Relaxed structures: Fm-3m MgS(100) on F-43m GaAs(100)

5 cells of MgS(100) on 4 of GaAs(100), with [031] along [01-1]; the film is strained by −2.5% and −2.5% in the plane and +1.7% along its normal. The learned potential PET-MAD placed the film on the substrate, for up to three pairs of terminations. DFT then relaxed up to 6 Å on each side of the interface, with the rest of the substrate held and the rest of the film rigid, and the same atoms of each slab alone.

The interface (32 As, 32 Ga, 35 Mg and 35 S atoms), relaxed in r2SCAN+rVV10:
134
Lattice="0 7.9899 0 -7.9899 0 0 0 0 53.76" pbc="T T F"
Ga 0.001 -0.001 7.258
Ga -3.994 3.994 7.258
As -3.998 1.708 7.353
As -0.006 2.286 7.353
As -0.003 5.703 7.353
As -4.001 6.281 7.353
Ga -5.996 1.995 8.861
Ga -2.002 1.996 8.86
Ga -5.997 5.991 8.86
Ga -2.001 5.99 8.861
As -5.991 3.991 10.307
As -2 3.992 10.309
As -5.995 7.987 10.309
As -1.996 7.986 10.307
Ga -3.995 0 11.716
Ga 0 0 11.716
Ga -3.995 3.995 11.716
Ga 0 3.995 11.716
As -3.995 1.998 13.128
As 0 1.998 13.128
As -3.995 5.992 13.128
As 0 5.992 13.128
Ga -5.992 1.998 14.541
Ga -1.998 1.998 14.541
Ga -5.992 5.992 14.541
Ga -1.998 5.992 14.541
As -5.992 0 15.953
As -1.998 0 15.953
As -5.992 3.995 15.953
As -1.998 3.995 15.953
Ga -3.995 0 17.366
Ga 0 0 17.366
Ga -3.995 3.995 17.366
Ga 0 3.995 17.366
As -3.995 1.998 18.778
As 0 1.998 18.778
As -3.995 5.992 18.778
As 0 5.992 18.778
Ga -5.992 1.998 20.19
Ga -1.998 1.998 20.19
Ga -5.992 5.992 20.19
Ga -1.998 5.992 20.19
As -5.992 0 21.603
As -1.998 0 21.603
As -5.992 3.995 21.603
As -1.998 3.995 21.603
Ga -3.987 4.018 23.029
Ga -0.002 4.005 23.01
Ga -3.993 7.981 23.011
Ga -0.008 7.968 23.03
As -3.99 1.993 24.401
As -0.007 2.005 24.402
As -7.987 5.97 24.464
As -3.997 6.016 24.463
Ga -5.993 1.996 25.809
Ga -1.999 1.998 25.827
Ga -5.992 5.993 25.908
Ga -1.998 5.997 25.889
As -6.257 0.043 27.335
As -1.721 0.027 27.333
As -5.729 3.95 27.332
As -2.274 3.975 27.327
Ga -3.996 0.333 27.939
Ga -0.002 3.668 27.939
Mg -1.135 0.298 30.039
Mg -2.872 3.722 30.028
S -3.661 1.195 30.218
S -0.342 2.826 30.223
S -2.004 6.004 30.638
Mg -5.996 2.011 30.755
S -5.194 4.415 30.755
S -6.801 7.598 30.757
Mg -7.574 5.244 30.88
Mg -4.422 6.769 30.88
Mg -2.004 6.006 33.245
S -1.234 0.435 33.289
S -5.998 2.012 33.3
S -2.774 3.589 33.291
Mg -5.144 4.402 33.302
Mg -6.853 7.612 33.302
Mg -3.57 1.248 33.429
Mg -0.438 2.776 33.428
S -7.6 5.159 33.361
S -4.397 6.856 33.361
Mg -1.206 0.414 35.97
S -3.603 1.213 35.97
Mg -6 2.012 35.97
S -0.407 2.811 35.97
Mg -2.804 3.61 35.97
S -5.201 4.409 35.97
Mg -7.598 5.208 35.97
S -2.005 6.007 35.97
Mg -4.402 6.806 35.97
S -6.799 7.605 35.97
S -1.206 0.414 38.605
Mg -3.603 1.213 38.605
S -6 2.012 38.605
Mg -0.407 2.811 38.605
S -2.804 3.61 38.605
Mg -5.201 4.409 38.605
S -7.598 5.208 38.605
Mg -2.005 6.007 38.605
S -4.402 6.806 38.605
Mg -6.799 7.605 38.605
Mg -1.206 0.414 41.239
S -3.603 1.213 41.239
Mg -6 2.012 41.239
S -0.407 2.811 41.239
Mg -2.804 3.61 41.239
S -5.201 4.409 41.239
Mg -7.598 5.208 41.239
S -2.005 6.007 41.239
Mg -4.402 6.806 41.239
S -6.799 7.605 41.239
S -1.206 0.411 43.84
S -6 2.009 43.84
S -2.804 3.607 43.84
S -7.598 5.205 43.84
S -4.402 6.803 43.84
Mg -3.603 1.211 43.929
Mg -0.407 2.809 43.929
Mg -5.201 4.407 43.929
Mg -2.005 6.005 43.929
Mg -6.799 7.603 43.929
Mg -1.207 0.411 46.376
Mg -6.001 2.009 46.376
Mg -2.805 3.607 46.376
Mg -7.599 5.205 46.376
Mg -4.403 6.803 46.376
S -3.603 1.209 46.573
S -0.407 2.807 46.573
S -5.201 4.405 46.573
S -2.005 6.003 46.573
S -6.799 7.601 46.573

The strained slab of Fm-3m MgS(100) alone (35 Mg and 35 S atoms), relaxed in r2SCAN+rVV10:
70
Lattice="0 7.9899 0 -7.9899 0 0 0 0 30.24" pbc="T T F"
S -3.602 1.219 7.141
S -0.406 2.816 7.141
S -5.2 4.414 7.141
S -2.004 6.012 7.141
S -6.798 7.61 7.141
Mg -1.205 0.419 7.34
Mg -5.999 2.017 7.34
Mg -2.803 3.615 7.34
Mg -7.597 5.213 7.34
Mg -4.401 6.811 7.34
Mg -3.602 1.219 9.802
Mg -0.406 2.817 9.802
Mg -5.2 4.415 9.802
Mg -2.004 6.013 9.802
Mg -6.798 7.611 9.802
S -1.205 0.42 9.87
S -5.999 2.018 9.87
S -2.803 3.616 9.87
S -7.597 5.214 9.87
S -4.401 6.812 9.87
Mg -1.204 0.422 12.485
S -3.601 1.221 12.485
Mg -5.998 2.019 12.485
S -0.405 2.818 12.485
Mg -2.802 3.617 12.485
S -5.199 4.416 12.485
Mg -7.596 5.215 12.485
S -2.003 6.014 12.485
Mg -4.4 6.813 12.485
S -6.797 7.612 12.485
S -1.204 0.422 15.12
Mg -3.601 1.221 15.12
S -5.998 2.019 15.12
Mg -0.405 2.818 15.12
S -2.802 3.617 15.12
Mg -5.199 4.416 15.12
S -7.596 5.215 15.12
Mg -2.003 6.014 15.12
S -4.4 6.813 15.12
Mg -6.797 7.612 15.12
Mg -1.204 0.422 17.754
S -3.601 1.221 17.754
Mg -5.998 2.019 17.754
S -0.405 2.818 17.754
Mg -2.802 3.617 17.754
S -5.199 4.416 17.754
Mg -7.596 5.215 17.754
S -2.003 6.014 17.754
Mg -4.4 6.813 17.754
S -6.797 7.612 17.754
S -1.205 0.418 20.355
Mg -3.602 1.218 20.444
S -5.999 2.016 20.355
Mg -0.406 2.816 20.444
S -2.803 3.614 20.355
Mg -5.2 4.414 20.444
S -7.596 5.212 20.355
Mg -2.004 6.012 20.444
S -4.401 6.81 20.355
Mg -6.798 7.61 20.444
Mg -1.206 0.418 22.89
Mg -6 2.016 22.89
Mg -2.804 3.614 22.89
Mg -7.598 5.212 22.89
Mg -4.402 6.81 22.89
S -3.602 1.216 23.088
S -0.406 2.814 23.088
S -5.2 4.412 23.088
S -2.004 6.01 23.088
S -6.798 7.608 23.088

The interface (32 As, 32 Ga, 35 Mg and 35 S atoms), relaxed in r2SCAN+rVV10:
134
Lattice="0 7.9899 0 -7.9899 0 0 0 0 56" pbc="T T F"
As -3.993 1.977 6.916
As -7.988 5.972 6.916
Ga -5.493 1.994 8.701
Ga -2.501 1.994 8.708
Ga -6.496 5.989 8.708
Ga -1.498 5.989 8.701
As -5.992 3.991 10.029
As -1.999 3.994 10.027
As -5.993 7.989 10.027
As -1.997 7.986 10.029
Ga 0 0.022 11.46
Ga -3.995 4.017 11.46
Ga -0.001 3.974 11.46
Ga -3.996 7.969 11.46
As -3.995 1.998 12.875
As 0 1.998 12.875
As -3.995 5.992 12.875
As 0 5.992 12.875
Ga -5.992 1.998 14.288
Ga -1.998 1.998 14.288
Ga -5.992 5.992 14.288
Ga -1.998 5.992 14.288
As -5.992 0 15.7
As -1.998 0 15.7
As -5.992 3.995 15.7
As -1.998 3.995 15.7
Ga -3.995 0 17.113
Ga 0 0 17.113
Ga -3.995 3.995 17.113
Ga 0 3.995 17.113
As -3.995 1.998 18.525
As 0 1.998 18.525
As -3.995 5.992 18.525
As 0 5.992 18.525
Ga -5.992 1.998 19.937
Ga -1.998 1.998 19.937
Ga -5.992 5.992 19.937
Ga -1.998 5.992 19.937
As -5.992 0 21.35
As -1.998 0 21.35
As -5.992 3.995 21.35
As -1.998 3.995 21.35
Ga -3.995 0 22.762
Ga 0 0 22.762
Ga -3.995 3.995 22.762
Ga 0 3.995 22.762
As -3.959 1.997 24.167
As -0.019 1.997 24.198
As -7.982 5.994 24.178
As -4.018 5.995 24.187
Ga -5.958 2.005 25.544
Ga -6.017 6 25.637
Ga -1.994 5.995 25.57
Ga -2.02 1.996 25.664
As -5.966 0.057 27.027
As -5.892 3.956 27.02
As -1.927 4.044 27.052
As -1.996 7.94 27.066
Ga -7.967 0.552 28.335
Ga -7.879 3.487 28.332
Ga -3.908 4.505 28.41
Ga -4.004 7.475 28.407
As -0.334 2.035 30.092
As -4.493 5.976 30.141
S -2.512 0.589 33.113
S -4.128 3.769 33.106
S -0.903 5.371 33.076
S -7.306 2.184 33.204
Mg -3.308 6.175 33.17
S -5.725 6.996 33.153
Mg -4.906 1.384 33.331
Mg -1.724 2.984 33.287
Mg -6.509 4.587 33.313
Mg -0.129 7.772 33.325
Mg -2.515 0.579 35.769
Mg -7.312 2.185 35.812
S -1.722 2.984 35.841
Mg -4.112 3.792 35.773
Mg -0.923 5.377 35.765
S -3.309 6.177 35.806
Mg -5.7 6.98 35.788
S -4.907 1.39 35.86
S -6.511 4.587 35.851
S -0.119 7.77 35.855
S -2.514 0.586 38.461
Mg -4.911 1.385 38.461
S -7.308 2.184 38.461
Mg -1.715 2.983 38.461
S -4.112 3.782 38.461
Mg -6.509 4.581 38.461
S -0.917 5.38 38.461
Mg -3.313 6.179 38.461
S -5.71 6.978 38.461
Mg -0.118 7.777 38.461
Mg -2.514 0.586 41.096
S -4.911 1.385 41.096
Mg -7.308 2.184 41.096
S -1.715 2.983 41.096
Mg -4.112 3.782 41.096
S -6.509 4.581 41.096
Mg -0.917 5.38 41.096
S -3.313 6.179 41.096
Mg -5.71 6.978 41.096
S -0.118 7.777 41.096
S -2.514 0.586 43.73
Mg -4.911 1.385 43.73
S -7.308 2.184 43.73
Mg -1.715 2.983 43.73
S -4.112 3.782 43.73
Mg -6.509 4.581 43.73
S -0.917 5.38 43.73
Mg -3.313 6.179 43.73
S -5.71 6.978 43.73
Mg -0.118 7.777 43.73
S -4.912 1.382 46.331
S -1.716 2.98 46.331
S -6.51 4.578 46.331
S -3.314 6.176 46.331
S -0.118 7.774 46.331
Mg -2.515 0.584 46.42
Mg -7.309 2.182 46.42
Mg -4.113 3.78 46.42
Mg -0.917 5.378 46.42
Mg -5.711 6.976 46.42
Mg -4.913 1.382 48.867
Mg -1.717 2.98 48.867
Mg -6.511 4.578 48.867
Mg -3.315 6.176 48.867
Mg -0.119 7.774 48.867
S -2.515 0.582 49.064
S -7.309 2.179 49.064
S -4.113 3.777 49.064
S -0.917 5.376 49.064
S -5.711 6.973 49.064
